Relaxed surfaces of Ba2HfZrN4 (Pmma)

Miller indices refer to the conventional cell with roughly a = 5.9 Å, b = 5.9 Å, c = 8.4 Å. A slab's termination, or an adsorbate's site, needn't be the most stable one. Unless it was free, the lattice is the bulk crystal's, which may come from another functional.

A (001) slab (4 Ba, 2 Hf, 8 N and 2 Zr atoms), relaxed in RPBE:
16
Lattice="5.9297 0 0 0 5.93 0 0 0 21.7666" pbc="T T F"
Ba 4.447 0 7.859
Ba 1.482 2.965 7.86
N 4.447 2.965 8.147
N 1.482 0 8.156
Zr 4.447 2.965 10.137
Hf 1.482 0 10.153
N 0 1.471 10.883
N 2.965 1.471 10.883
N 0 4.459 10.883
N 2.965 4.459 10.883
Hf 4.447 0 11.613
Zr 1.482 2.965 11.63
N 4.447 0 13.61
N 1.482 2.965 13.619
Ba 1.482 0 13.908
Ba 4.447 2.965 13.907

A (001) slab with C added as an adsorbate (4 Ba, 1 C, 2 Hf, 8 N and 2 Zr atoms, net moment 1.9 μB), relaxed in RPBE with the first 10 atoms held:
17
Lattice="5.9297 0 0 0 5.93 0 0 0 21.7666" pbc="T T F"
Ba 4.447 0 6.609
Ba 1.482 2.965 6.61
N 1.482 0 6.906
N 4.447 2.965 6.897
Hf 1.482 0 8.903
Zr 4.447 2.965 8.887
N 0 1.471 9.633
N 2.965 1.471 9.633
N 0 4.459 9.633
N 2.965 4.459 9.633
Zr 1.49 2.974 10.358
Hf 4.445 5.928 10.399
N 4.347 5.827 12.392
N 1.53 3.015 12.459
Ba 1.688 0.09 12.979
Ba 4.536 3.18 12.991
C 1.57 3.056 13.746
